Relaxed point defects in TiV2N (P4/nmm)

Each is one defect in a periodic cell, named by the atoms that it adds and removes. Nearby atoms may have rearranged, and its site needn't be the most stable one. Unless it was free, the lattice is the bulk crystal's, which may come from another functional.

One N vacancy (N19Ti20V40, net moment 1.1 μB), relaxed in r2SCAN:
79
Lattice="-9.0342 -2.9851 0 -3.0442 9.0539 0 0 0 -10.3299" pbc="T T T"
N -6.78 -0.733 -9.311
N -3.766 -0.741 -9.284
Ti -8.291 0.754 -9.327
Ti -5.28 0.764 -9.304
Ti -2.236 0.762 -9.329
N -9.805 2.293 -9.287
N -6.79 2.282 -9.284
N -3.773 2.274 -9.285
N -0.764 2.267 -9.307
Ti -11.319 3.832 -9.327
Ti -8.308 3.796 -9.311
Ti -5.288 3.786 -9.32
Ti -2.268 3.776 -9.311
N -9.812 5.304 -9.307
N -6.803 5.297 -9.285
N -3.786 5.289 -9.284
Ti -8.34 6.809 -9.329
Ti -5.296 6.807 -9.304
N -3.796 8.304 -9.311
Ti -8.283 -2.234 -9.215
V -6.781 -0.733 -7.318
V -3.766 -0.741 -7.32
V -9.805 2.293 -7.321
V -6.792 2.281 -7.319
V -3.775 2.273 -7.319
V -0.764 2.267 -7.317
V -9.812 5.304 -7.317
V -6.801 5.298 -7.319
V -3.784 5.29 -7.319
V -3.795 8.304 -7.318
V -8.283 -2.234 -5.922
V -8.293 0.776 -5.905
V -5.28 0.768 -5.914
V -2.259 0.761 -5.904
V -11.317 3.81 -5.905
V -8.305 3.795 -5.914
V -5.288 3.786 -5.907
V -2.271 3.776 -5.914
V -8.317 6.81 -5.904
V -5.296 6.804 -5.914
V -9.788 -0.727 -4.435
V -6.79 -0.745 -4.426
V -3.766 -0.741 -4.435
V -9.805 2.293 -4.432
V -6.789 2.28 -4.439
V -3.774 2.275 -4.436
V -9.823 5.313 -4.435
V -6.802 5.297 -4.436
V -3.787 5.291 -4.439
V -3.786 8.316 -4.426
V -8.294 0.769 -3.012
V -5.27 0.778 -3.027
V -2.251 0.764 -3.011
V -11.316 3.817 -3.012
V -8.292 3.785 -3.027
V -5.288 3.786 -3.011
V -2.284 3.786 -3.027
V -8.325 6.807 -3.011
V -5.306 6.794 -3.027
V -8.283 -2.234 -2.918
Ti -6.735 -0.695 -1.039
Ti -3.766 -0.741 -1.01
N -8.293 0.777 -1.044
N -5.277 0.778 -1.035
N -2.261 0.761 -1.044
Ti -9.805 2.293 -1.011
Ti -6.802 2.273 -1.009
Ti -3.77 2.261 -1.01
Ti -0.797 2.309 -1.037
N -11.317 3.809 -1.044
N -8.293 3.793 -1.039
N -5.288 3.786 -1.046
N -2.283 3.778 -1.039
Ti -9.779 5.262 -1.037
Ti -6.806 5.311 -1.01
Ti -3.774 5.299 -1.009
N -8.315 6.81 -1.044
N -5.299 6.793 -1.035
Ti -3.841 8.267 -1.039
